Relaxed structures from a DFT study of an N vacancy near the interface of Al2O3 on Al0.25Ga0.75N(0001)

They can include metastable forms and reference structures, such as a clean host or a free molecule. Learned potentials proposed many of the starting structures, and made any amorphous part.

A reaction's end (Al71Ga56H5N74O79, charge +2), relaxed in r2SCAN:
285
Lattice="11.4785 0 0 -0.4415 11.47 0 -0.3357 -0.4538 23.5157" pbc="T T T"
N 3.49 0.886 0.027
N 5.58 3.178 0.044
N 8.719 2.399 0.148
N 2.528 3.999 0.131
N 10.942 4.798 0.105
N 7.84 5.496 0.07
N 0.799 10.088 0.06
N 0.356 1.683 0.209
N 4.711 6.291 0.2
N 6.919 8.593 0.188
N 6.537 0.161 0.313
N 1.733 7.083 0.274
N 10.037 7.844 0.33
N 3.947 9.326 0.252
N 9.111 10.921 0.33
Al 5.183 1.458 0.707
Ga 2.184 2.179 0.708
Ga 10.465 3.014 0.725
Ga 7.349 3.721 0.674
Ga 4.33 4.468 0.746
Ga 2.563 10.613 0.738
Ga 1.209 5.261 0.779
Ga 9.565 6.002 0.798
Ga 6.538 6.764 0.77
Al 3.485 7.572 0.833
Ga 0.35 8.351 0.841
Al 5.664 9.835 0.85
Ga 10.952 11.33 0.786
Al 8.283 0.72 0.871
Ga 8.662 9.092 0.892
N 5.181 1.391 2.664
N 2.15 2.169 2.737
N 10.502 2.976 2.695
N 7.396 3.727 2.689
N 4.323 4.495 2.721
N 1.227 5.312 2.748
N 6.521 6.799 2.736
N 3.394 7.555 2.731
N 5.657 9.892 2.746
N 2.548 10.654 2.713
N 10.942 11.362 2.743
N 8.241 0.683 2.759
N 9.608 6.013 2.763
N 0.388 8.307 2.792
N 8.72 9.09 2.817
Al 6.507 0.179 3.327
Al 3.468 0.904 3.27
Ga 0.322 1.688 3.285
Ga 8.724 2.476 3.342
Ga 5.641 3.194 3.299
Ga 2.553 4.017 3.274
Ga 7.829 5.504 3.345
Ga 4.755 6.29 3.337
Ga 3.87 9.355 3.331
Ga 10.94 4.751 3.364
Al 1.677 7.051 3.361
Ga 10.063 7.805 3.369
Ga 6.949 8.578 3.393
Ga 0.804 10.109 3.38
Ga 9.155 10.885 3.379
N 6.521 0.177 5.239
N 3.427 0.874 5.229
N 0.301 1.716 5.308
N 8.787 2.475 5.316
N 5.644 3.212 5.274
N 2.549 3.998 5.287
N 10.926 4.702 5.339
N 7.809 5.543 5.309
N 4.794 6.313 5.307
N 1.661 7.032 5.271
N 10.032 7.836 5.33
N 3.837 9.384 5.297
N 0.824 10.127 5.341
N 9.175 10.84 5.346
N 6.987 8.563 5.354
Ga 2.108 2.188 5.508
Ga 11.386 -0.099 5.949
Ga 8.287 0.679 5.913
Ga 5.195 1.434 5.88
Al 10.498 2.966 5.94
Ga 7.418 3.737 5.904
Ga 4.338 4.512 5.871
Ga 1.204 5.264 5.934
Ga 9.6 6.027 5.911
Al 6.532 6.807 5.898
Ga 3.427 7.575 5.9
Ga 0.339 8.322 5.924
Al 8.732 9.082 5.918
Ga 5.634 9.862 5.903
Al 2.547 10.614 5.905
N 5.149 1.457 7.842
N 4.269 4.488 7.82
N 6.534 6.808 7.791
N 8.753 9.094 7.82
N 2.556 10.608 7.82
N -0.047 -0.047 7.919
N 8.286 0.708 7.882
N 10.502 2.905 7.864
N 7.431 3.702 7.866
N 1.24 5.215 7.919
N 9.617 6.008 7.86
N 3.425 7.615 7.86
N 0.343 8.318 7.88
N 5.579 9.878 7.858
H 2.031 2.278 8.113
Ga 4.772 6.316 8.416
Ga 6.962 8.616 8.442
Ga 6.522 0.178 8.507
Al 8.722 2.454 8.47
Ga 5.635 3.245 8.452
Al 2.61 4.128 8.54
Ga 10.892 4.731 8.528
Ga 7.839 5.528 8.473
Ga 1.671 7.071 8.512
Ga 10.051 7.789 8.512
Al 3.866 9.35 8.472
Ga 9.173 10.862 8.505
Ga 3.552 0.772 8.598
Al 0.136 1.635 8.648
Ga 0.795 10.081 8.557
N 8.777 2.466 10.35
N 4.763 6.277 10.33
N 5.6 3.273 10.378
N 2.647 3.979 10.394
N 7.808 5.538 10.418
N 6.932 8.702 10.372
N 3.848 9.418 10.362
N 9.212 10.883 10.446
N 6.45 0.21 10.462
N 3.357 0.896 10.489
N 0.293 1.686 10.517
N 10.87 4.699 10.488
N 1.69 7.03 10.476
N 10.057 7.759 10.454
N 0.844 10.042 10.508
Ga 7.406 3.722 10.933
Ga 1.217 5.216 10.918
Al 4.396 4.569 11.01
Ga 6.501 6.868 10.972
Ga 3.493 7.597 10.987
Ga 8.739 9.102 11.018
Al 5.591 9.907 11.003
Ga 8.276 0.683 11.079
Ga 5.14 1.527 11.069
Ga 2.074 2.238 11.104
Al 10.438 2.948 11.086
Al 2.542 10.578 11.139
Ga -0.075 -0.213 11.225
Ga 9.529 6.019 11.195
Ga 0.329 8.248 11.166
H 8.303 0.663 12.61
O 1.185 4.999 12.729
O 6.603 7.353 12.727
O 5.327 9.917 12.735
O 7.329 3.354 12.751
O 4.75 4.771 12.755
O 3.878 7.482 12.779
O 9.074 8.952 12.829
O 4.716 2.035 12.851
O 10.396 2.983 12.889
O 2.587 10.784 12.911
O 1.863 2.435 12.99
O 9.003 6.1 13.014
O 0.241 7.866 13.049
O -0.245 10.718 13.003
Al 5.688 3.39 13.65
Al 8.16 7.642 13.576
Al 0.492 3.597 13.703
Al 5.329 8.301 13.714
Al 8.741 2.849 13.779
Al 3.998 6.04 13.815
Al 0.849 6.377 13.809
Al 4.161 10.745 13.854
Al 3.303 2.177 14.012
Al 10.573 9.173 13.985
Al 1.139 11.151 14.211
O 8.691 1.267 14.621
O -0.353 5.316 14.583
O 2.42 6.173 14.662
O 5.549 0.415 14.82
O 4.152 3.547 14.845
Al 9.344 5.696 14.813
O 6.974 8.565 14.761
O 5.114 6.781 14.92
O 4.247 9.31 14.875
O 3.102 0.679 14.991
O 9.628 7.596 14.983
O 0.442 0.799 15.071
O 6.707 2.914 15.085
O 9.036 3.948 15.071
O 0.745 9.635 15.123
O 9.475 10.191 15.13
Al 10.168 0.444 15.275
O 0.889 3.351 15.417
Al 7.053 1.082 15.452
O 7.533 5.854 15.516
Al 8.001 9.55 15.864
Al 6.52 7.234 16.024
Al 7.503 4.144 16.195
Al -0.103 4.745 16.346
Al 4.522 0.761 16.369
Al 2.365 6.365 16.433
O 7.267 11.018 16.428
Al 0.558 1.931 16.569
Al 4.347 3.874 16.595
Al 4.039 9.038 16.57
O 2.525 8.111 16.742
O 10.31 1.294 16.788
O 9.757 5.69 16.811
O 0.734 6.176 16.843
Al 0.994 9.112 16.783
Al 9.662 7.473 16.919
O 6.154 1.354 17.047
O 7.997 8.162 16.981
O 3.81 2.274 17.123
O 5.93 4.434 17.225
O 5.317 7.949 17.228
O 3.261 5.12 17.299
O 10.808 8.788 17.305
O 3.957 10.67 17.306
O -0.198 3.42 17.561
O 8.489 3.712 17.677
Al 7.158 0.305 17.953
O 1.52 1.331 18.003
Al 9.608 2.393 17.965
O 1.571 9.812 18.368
Al 9.078 5.254 18.567
O 8.485 1.119 18.667
Al 3.254 2.233 18.803
O 9.728 7.108 18.862
Al 5.069 7.583 18.951
Al 10.278 9.223 18.977
Al 1.522 -0.081 19.108
Al 5.887 4.55 19.05
O 5.899 10.713 19.101
O 2.104 3.594 19.223
O 8.68 10.025 19.213
Al 4.085 10.575 19.225
O -0.632 10.931 19.185
Al 0.28 3.362 19.346
Al 2.921 5.224 19.25
O 4.644 5.921 19.315
O 3.745 8.735 19.272
O 1.679 6.564 19.35
O 3.398 0.532 19.482
O 10.558 2.066 19.489
O 4.783 3.191 19.521
O 10.639 4.84 19.518
Al 1.946 8.368 19.525
Al 9.847 0.397 19.57
O 7.521 5.131 19.576
Al -0.182 6.58 19.701
Al 7.105 9.606 19.725
O 6.5 8.01 19.808
O 0.115 8.435 19.956
O 1.579 -0.343 21.028
O 6.699 1.977 21.22
O 0.54 3.517 21.231
O 3.03 5.044 21.182
O 3.982 10.533 21.202
O 9.292 0.528 21.298
O 2.044 8.583 21.349
O 3.403 2.206 21.442
Al 5.218 2.848 21.394
O 5.786 4.669 21.423
Al 3.18 0.379 21.541
O 8.919 3.763 21.471
Al 7.581 5.045 21.503
O 10.819 6.294 21.466
O 7.225 9.677 21.5
O 8.014 6.839 21.61
O 4.821 7.557 21.599
O 10.015 9.196 21.626
Al 0.467 9.514 21.618
Al 10.58 4.466 21.688
Al 6.621 7.99 21.749
Al 8.322 2.033 21.758
Al 2.233 3.554 21.75
Al 4.465 5.812 21.84
Al 3.668 8.919 21.895
Al 9.623 7.46 22.014
Al 8.739 10.393 22.021
H 0.022 1.209 22.701
H 6.234 -0.315 22.802
H 1.363 6.657 22.768

A reaction's end (Al71Ga56H5N74O79, charge +2), relaxed in r2SCAN:
285
Lattice="11.4785 0 0 -0.4415 11.47 0 -0.3357 -0.4538 23.5157" pbc="T T T"
N 3.491 0.888 0.02
N 5.58 3.18 0.044
N 2.531 4.002 0.128
N 10.947 4.796 0.118
N 7.842 5.497 0.067
N 0.8 10.092 0.065
N 0.356 1.685 0.203
N 8.723 2.401 0.152
N 4.712 6.292 0.205
N 6.92 8.596 0.187
N 6.537 0.166 0.315
N 1.732 7.082 0.279
N 10.038 7.846 0.332
N 3.947 9.33 0.253
N 9.115 10.924 0.336
Al 5.178 1.46 0.714
Ga 2.183 2.181 0.711
Ga 10.472 3.008 0.741
Ga 7.351 3.722 0.677
Ga 2.564 10.621 0.748
Ga 4.327 4.467 0.758
Ga 1.217 5.257 0.795
Ga 9.567 6.002 0.802
Ga 6.541 6.767 0.771
Al 3.485 7.576 0.836
Ga 0.352 8.354 0.845
Ga 10.956 11.339 0.8
Al 8.282 0.722 0.877
Ga 8.664 9.095 0.896
Al 5.664 9.839 0.852
N 5.173 1.395 2.667
N 2.152 2.172 2.71
N 10.514 2.969 2.708
N 7.401 3.728 2.687
N 4.318 4.495 2.731
N 6.524 6.803 2.732
N 3.394 7.564 2.729
N 5.656 9.897 2.746
N 2.547 10.668 2.719
N 8.238 0.686 2.763
N 1.236 5.305 2.762
N 9.61 6.014 2.764
N 0.39 8.309 2.792
N 8.723 9.095 2.818
N 10.946 11.374 2.755
Al 6.501 0.186 3.33
Al 3.451 0.926 3.299
Ga 0.358 1.698 3.326
Ga 8.732 2.476 3.346
Ga 5.644 3.193 3.298
Ga 2.55 3.986 3.309
Ga 7.83 5.505 3.344
Ga 4.754 6.296 3.329
Ga 3.867 9.367 3.333
Ga 10.942 4.748 3.365
Al 1.68 7.051 3.359
Ga 10.065 7.808 3.368
Ga 6.949 8.584 3.39
Ga 0.805 10.114 3.384
Ga 9.158 10.893 3.381
N 6.515 0.186 5.24
N 3.417 0.889 5.241
N 0.324 1.721 5.334
N 8.793 2.475 5.321
N 5.654 3.213 5.267
N 2.554 3.986 5.31
N 10.924 4.7 5.339
N 7.811 5.547 5.307
N 4.799 6.333 5.295
N 1.664 7.04 5.265
N 10.032 7.837 5.329
N 6.986 8.573 5.349
N 3.833 9.395 5.297
N 0.821 10.128 5.342
N 9.17 10.844 5.347
Ga 2.122 2.186 5.794
Ga 4.357 4.527 5.84
Ga 11.383 -0.095 5.948
Ga 8.279 0.681 5.915
Ga 5.184 1.439 5.89
Al 10.507 2.959 5.943
Ga 7.424 3.738 5.9
Ga 1.206 5.27 5.911
Ga 9.602 6.027 5.906
Al 6.537 6.817 5.888
Ga 3.428 7.588 5.894
Ga 0.34 8.325 5.919
Al 8.731 9.085 5.912
Ga 5.63 9.872 5.898
Al 2.543 10.628 5.913
N 4.318 4.535 7.782
N 6.55 6.824 7.78
N 8.749 9.09 7.815
N 2.541 10.646 7.827
N -0.075 -0.068 7.923
N 8.261 0.708 7.886
N 5.111 1.47 7.854
N 10.514 2.892 7.875
N 7.442 3.705 7.864
N 1.241 5.223 7.898
N 9.623 6.003 7.859
N 3.424 7.642 7.856
N 0.341 8.31 7.878
N 5.573 9.889 7.853
Ga 5.637 3.249 8.425
Al 2.638 4.11 8.389
Ga 4.783 6.35 8.389
Ga 6.955 8.633 8.426
Ga 6.465 0.202 8.497
Ga 3.301 1.005 8.454
Al 8.725 2.445 8.461
Ga 10.901 4.721 8.509
Ga 7.841 5.531 8.46
Ga 1.679 7.069 8.496
Ga 10.049 7.787 8.499
Al 3.848 9.402 8.454
Ga 0.796 10.08 8.531
Ga 9.149 10.863 8.489
Al 0.198 1.621 8.611
N 8.76 2.459 10.345
N 2.754 4.162 10.287
N 4.804 6.338 10.308
N 5.589 3.285 10.365
N 7.808 5.538 10.413
N 10.053 7.747 10.449
N 6.924 8.72 10.363
N 3.848 9.412 10.351
N 9.157 10.857 10.436
N 6.417 0.224 10.46
N 3.317 0.893 10.476
N 0.21 1.621 10.528
H 2.862 3.169 10.491
N 10.875 4.677 10.481
N 1.697 7.008 10.469
N 0.828 10.022 10.503
Ga 7.402 3.718 10.917
Ga 1.205 5.202 10.911
Ga 5.104 1.536 11.044
Al 4.495 4.661 10.992
Ga 6.527 6.9 10.957
Ga 3.498 7.6 10.972
Ga 8.719 9.077 11.01
Al 5.58 9.92 10.997
Ga 8.241 0.681 11.072
Al 10.408 2.939 11.084
Al 2.548 10.534 11.101
Ga 9.528 6.008 11.188
Ga 0.33 8.218 11.152
Ga 10.874 11.144 11.218
Ga 1.87 1.715 11.358
H 8.292 0.662 12.603
O 7.319 3.346 12.738
O 1.205 4.965 12.722
O 6.601 7.367 12.722
O 5.306 9.933 12.73
O 4.692 2.036 12.846
O 4.769 4.784 12.751
O 3.877 7.489 12.769
O 9.075 8.941 12.823
O 10.381 2.978 12.887
O 2.561 10.804 12.879
O 8.999 6.094 13.012
O 0.244 7.844 13.039
O -0.26 10.704 13.007
O 1.834 2.389 13.051
Al 5.687 3.383 13.64
Al 8.155 7.638 13.575
Al 0.437 3.627 13.727
Al 5.325 8.321 13.709
Al 8.718 2.84 13.782
Al 4.01 6.053 13.806
Al 0.866 6.363 13.797
Al 4.14 10.768 13.856
Al 3.317 2.165 14.047
Al 10.564 9.142 13.994
Al 1.129 11.121 14.224
O 8.693 1.258 14.62
O -0.348 5.293 14.56
O 2.432 6.162 14.649
O 5.554 0.424 14.823
O 4.159 3.544 14.846
Al 9.344 5.692 14.809
O 6.974 8.572 14.759
O 5.115 6.797 14.916
O 4.234 9.325 14.87
O 3.119 0.639 14.983
O 9.64 7.59 14.977
O 0.449 0.778 15.084
O 6.718 2.91 15.073
O 9.037 3.944 15.064
O 0.741 9.603 15.118
O 9.474 10.181 15.131
Al 10.169 0.435 15.279
O 0.886 3.342 15.418
Al 7.06 1.078 15.457
O 7.533 5.855 15.507
Al 8.001 9.549 15.869
Al 6.523 7.237 16.021
Al 7.504 4.144 16.193
Al 4.54 0.752 16.384
Al -0.101 4.745 16.35
Al 2.376 6.363 16.421
O 7.269 11.017 16.434
Al 0.557 1.926 16.576
Al 4.351 3.87 16.6
Al 4.044 9.039 16.568
O 2.535 8.106 16.734
O 10.307 1.299 16.783
O 9.764 5.685 16.796
O 0.735 6.193 16.8
Al 0.995 9.09 16.784
Al 9.666 7.467 16.922
O 8 8.152 16.972
O 6.165 1.357 17.051
O 3.812 2.265 17.117
O 5.934 4.431 17.222
O 5.323 7.953 17.226
O 3.258 5.113 17.29
O 10.805 8.787 17.304
O 3.969 10.666 17.312
O -0.191 3.419 17.561
O 8.494 3.714 17.672
Al 7.166 0.305 17.962
O 1.524 1.322 17.998
Al 9.612 2.395 17.968
O 1.57 9.803 18.362
Al 9.08 5.252 18.57
O 8.492 1.122 18.669
Al 3.259 2.231 18.806
O 9.726 7.099 18.851
Al 5.071 7.585 18.95
Al 10.282 9.228 18.977
Al 1.529 -0.087 19.106
Al 5.889 4.55 19.055
O 5.904 10.715 19.107
O 2.106 3.592 19.215
O 8.682 10.025 19.204
Al 4.091 10.572 19.236
O -0.628 10.934 19.182
Al 2.922 5.223 19.252
O 4.645 5.92 19.3
O 1.675 6.561 19.337
O 3.744 8.732 19.269
Al 0.282 3.368 19.352
O 3.402 0.527 19.476
O 10.566 2.067 19.488
O 4.784 3.189 19.515
O 10.644 4.843 19.504
Al 1.945 8.364 19.528
Al 9.852 0.399 19.575
O 7.525 5.128 19.574
Al -0.187 6.577 19.705
Al 7.111 9.607 19.731
O 6.5 8.013 19.807
O 0.113 8.43 19.953
O 1.584 -0.348 21.023
O 6.706 1.985 21.218
O 0.544 3.527 21.229
O 3.034 5.046 21.177
O 3.982 10.53 21.2
O 9.295 0.528 21.299
O 2.043 8.579 21.348
O 3.404 2.207 21.433
Al 5.22 2.848 21.404
O 5.786 4.672 21.415
Al 3.181 0.378 21.548
O 8.926 3.765 21.472
Al 7.584 5.046 21.508
O 10.814 6.29 21.466
O 7.233 9.676 21.502
O 8.015 6.841 21.607
O 4.821 7.555 21.597
O 10.018 9.198 21.625
Al 0.469 9.516 21.628
Al 10.585 4.465 21.712
Al 8.326 2.035 21.765
Al 2.237 3.557 21.755
Al 4.465 5.811 21.85
Al 6.622 7.991 21.753
Al 3.667 8.917 21.9
Al 9.622 7.461 22.018
Al 8.744 10.396 22.031
H 0.015 1.207 22.697
H 6.233 -0.308 22.804
H 1.36 6.649 22.773

A reaction's end (Al71Ga56H5N74O79, charge +2), relaxed in HSE06:
285
Lattice="11.4785 0 0 -0.4415 11.47 0 -0.3357 -0.4538 23.5157" pbc="T T T"
N 3.488 0.887 0.03
N 5.578 3.18 0.053
N 2.528 3.998 0.131
N 10.943 4.798 0.11
N 7.838 5.496 0.077
N 0.799 10.089 0.066
N 0.356 1.684 0.22
N 8.719 2.399 0.156
N 4.71 6.292 0.205
N 6.918 8.594 0.192
N 6.536 0.161 0.32
N 1.732 7.085 0.281
N 10.036 7.845 0.333
N 3.945 9.328 0.253
N 9.112 10.922 0.33
Al 5.181 1.459 0.71
Ga 2.185 2.18 0.712
Ga 10.466 3.014 0.732
Ga 7.347 3.721 0.677
Ga 4.327 4.468 0.749
Ga 2.563 10.614 0.74
Ga 1.211 5.261 0.781
Ga 9.565 6.002 0.798
Ga 6.536 6.766 0.772
Al 3.485 7.573 0.838
Ga 0.35 8.351 0.845
Ga 10.951 11.331 0.791
Al 8.282 0.719 0.875
Ga 8.661 9.094 0.893
Al 5.662 9.835 0.854
N 5.18 1.393 2.667
N 2.149 2.171 2.744
N 10.501 2.977 2.701
N 7.394 3.728 2.692
N 4.321 4.496 2.724
N 6.52 6.801 2.738
N 3.394 7.558 2.735
N 5.655 9.89 2.749
N 2.546 10.655 2.714
N 10.94 11.362 2.747
N 8.241 0.683 2.763
N 1.227 5.312 2.75
N 9.607 6.014 2.764
N 0.387 8.309 2.795
N 8.72 9.09 2.818
Al 6.506 0.178 3.326
Al 3.468 0.903 3.272
Ga 0.32 1.688 3.288
Ga 8.723 2.478 3.343
Ga 5.64 3.195 3.3
Ga 2.554 4.019 3.278
Ga 7.828 5.505 3.346
Ga 4.755 6.291 3.338
Ga 3.868 9.358 3.333
Ga 10.939 4.752 3.366
Al 1.675 7.052 3.363
Ga 10.062 7.806 3.37
Ga 6.949 8.578 3.394
Ga 0.804 10.111 3.383
Ga 9.154 10.884 3.381
N 6.521 0.178 5.239
N 3.426 0.876 5.231
N 0.301 1.717 5.309
N 8.785 2.476 5.317
N 5.642 3.213 5.275
N 2.549 3.997 5.289
N 10.925 4.704 5.34
N 7.809 5.544 5.31
N 4.793 6.313 5.308
N 1.661 7.032 5.273
N 10.033 7.836 5.331
N 3.837 9.384 5.297
N 0.823 10.129 5.343
N 9.175 10.841 5.348
N 6.986 8.564 5.354
Ga 2.107 2.189 5.504
Ga 8.288 0.68 5.912
Ga 5.194 1.433 5.878
Al 10.497 2.967 5.938
Ga 7.417 3.739 5.904
Ga 4.338 4.512 5.871
Ga 1.205 5.263 5.934
Ga 9.598 6.029 5.913
Al 6.532 6.808 5.898
Ga 3.427 7.577 5.9
Ga 0.339 8.324 5.924
Al 8.731 9.082 5.919
Ga 5.633 9.864 5.901
Al 2.547 10.614 5.904
Ga 11.386 -0.096 5.951
N 5.149 1.457 7.841
N 4.269 4.49 7.82
N 6.534 6.809 7.791
N 8.752 9.096 7.821
N 2.555 10.61 7.819
N -0.048 -0.046 7.92
N 8.286 0.709 7.88
N 10.502 2.907 7.862
N 7.428 3.705 7.864
N 1.241 5.217 7.919
N 9.618 6.009 7.86
N 3.426 7.614 7.86
N 0.343 8.32 7.88
N 5.579 9.881 7.856
H 2.037 2.28 8.105
Ga 4.772 6.317 8.415
Ga 6.96 8.618 8.437
Ga 6.522 0.18 8.505
Al 8.72 2.457 8.463
Ga 5.632 3.245 8.451
Al 2.611 4.137 8.543
Ga 10.892 4.73 8.526
Ga 7.839 5.529 8.471
Ga 1.671 7.074 8.512
Ga 10.052 7.79 8.509
Al 3.867 9.351 8.466
Ga 9.172 10.863 8.503
Ga 3.554 0.77 8.597
Ga 0.797 10.082 8.556
Al 0.123 1.634 8.653
N 8.775 2.472 10.341
N 4.764 6.278 10.33
N 5.599 3.274 10.375
N 2.645 3.982 10.394
N 7.806 5.541 10.416
N 6.933 8.706 10.368
N 3.846 9.419 10.357
N 9.213 10.885 10.444
N 6.45 0.213 10.458
N 3.356 0.899 10.484
N 0.291 1.687 10.519
N 10.869 4.703 10.485
N 1.691 7.031 10.474
N 10.058 7.761 10.451
N 0.844 10.043 10.507
Ga 7.403 3.725 10.929
Ga 1.215 5.218 10.918
Al 4.397 4.569 11.01
Ga 6.502 6.873 10.969
Ga 3.494 7.598 10.981
Ga 8.74 9.104 11.015
Al 5.589 9.91 10.998
Ga 8.278 0.689 11.066
Ga 5.139 1.527 11.063
Ga 2.074 2.24 11.102
Al 10.435 2.953 11.082
Al 2.543 10.581 11.135
Ga -0.073 -0.213 11.224
Ga 9.526 6.022 11.191
Ga 0.33 8.248 11.165
H 8.309 0.691 12.602
O 7.323 3.353 12.746
O 1.174 4.998 12.728
O 6.61 7.365 12.722
O 5.321 9.922 12.729
O 4.718 2.031 12.845
O 4.742 4.766 12.76
O 3.888 7.487 12.77
O 9.081 8.953 12.825
O 10.391 2.985 12.884
O 2.587 10.786 12.907
O 1.868 2.439 12.989
O 9.002 6.108 13.012
O 0.244 7.863 13.049
O -0.239 10.718 13.002
Al 5.686 3.38 13.65
Al 8.165 7.647 13.574
Al 0.484 3.598 13.7
Al 5.335 8.308 13.708
Al 8.73 2.848 13.779
Al 4.006 6.053 13.806
Al 0.849 6.374 13.811
Al 4.157 10.746 13.854
Al 3.309 2.164 14.006
Al 10.578 9.174 13.981
Al 1.137 11.144 14.213
O 8.696 1.266 14.618
O -0.357 5.317 14.579
O 2.428 6.172 14.652
O 5.55 0.415 14.817
Al 9.34 5.701 14.811
O 6.98 8.568 14.757
O 4.163 3.52 14.852
O 5.121 6.792 14.911
O 4.253 9.313 14.874
O 3.109 0.668 14.984
O 9.622 7.598 14.984
O 0.448 0.792 15.081
O 6.72 2.91 15.078
O 9.031 3.954 15.064
O 0.742 9.628 15.125
O 9.482 10.193 15.124
Al 10.173 0.445 15.275
Al 7.057 1.077 15.446
O 0.866 3.346 15.413
O 7.532 5.857 15.528
Al 8.014 9.547 15.855
Al 6.524 7.243 16.017
Al 7.507 4.144 16.193
Al -0.107 4.743 16.34
Al 4.531 0.754 16.367
Al 2.372 6.356 16.425
O 7.277 11.014 16.418
Al 0.555 1.932 16.572
Al 4.352 3.858 16.599
Al 4.041 9.034 16.567
O 2.528 8.105 16.734
O 10.313 1.3 16.784
O 9.759 5.687 16.809
O 0.74 6.173 16.822
Al 0.992 9.095 16.78
Al 9.658 7.467 16.921
O 6.162 1.342 17.039
O 7.998 8.166 16.977
O 3.816 2.26 17.132
O 5.932 4.418 17.228
O 5.318 7.946 17.227
O 3.264 5.109 17.294
O 10.806 8.779 17.308
O 3.96 10.664 17.305
O -0.194 3.422 17.564
O 8.495 3.713 17.676
Al 7.167 0.292 17.942
O 1.518 1.334 18.012
Al 9.611 2.392 17.964
O 1.563 9.802 18.364
Al 9.081 5.247 18.569
O 8.491 1.11 18.657
Al 3.251 2.23 18.808
O 9.727 7.094 18.858
Al 5.066 7.585 18.95
Al 10.286 9.228 18.976
Al 1.524 -0.086 19.107
Al 5.885 4.548 19.051
O 5.903 10.709 19.095
O 2.105 3.592 19.232
O 8.686 10.021 19.228
Al 4.086 10.57 19.222
O -0.631 10.934 19.188
Al 0.279 3.36 19.348
Al 2.922 5.221 19.251
O 4.644 5.921 19.309
O 1.674 6.562 19.348
O 3.74 8.733 19.272
O 3.396 0.525 19.481
O 10.554 2.067 19.488
O 4.78 3.195 19.527
O 10.639 4.836 19.523
Al 1.941 8.366 19.526
Al 9.846 0.398 19.573
O 7.521 5.121 19.579
Al -0.189 6.576 19.703
Al 7.107 9.607 19.732
O 6.49 8.017 19.815
O 0.11 8.431 19.959
O 1.581 -0.349 21.027
O 6.7 1.992 21.23
O 0.541 3.519 21.232
O 3.034 5.043 21.182
O 3.979 10.53 21.199
O 9.286 0.529 21.299
O 2.04 8.581 21.348
O 3.404 2.201 21.442
Al 5.216 2.854 21.398
O 5.784 4.673 21.428
Al 3.18 0.374 21.54
O 8.919 3.764 21.482
Al 7.579 5.043 21.508
O 10.81 6.292 21.466
O 7.227 9.674 21.504
O 8.009 6.839 21.615
O 4.818 7.556 21.604
O 10.018 9.196 21.635
Al 0.468 9.513 21.623
Al 2.236 3.554 21.746
Al 10.579 4.466 21.692
Al 8.319 2.036 21.768
Al 4.463 5.812 21.846
Al 6.618 7.99 21.753
Al 3.664 8.918 21.894
Al 9.618 7.46 22.017
Al 8.74 10.393 22.021
H 0.021 1.211 22.715
H 6.234 -0.317 22.811
H 1.367 6.662 22.778
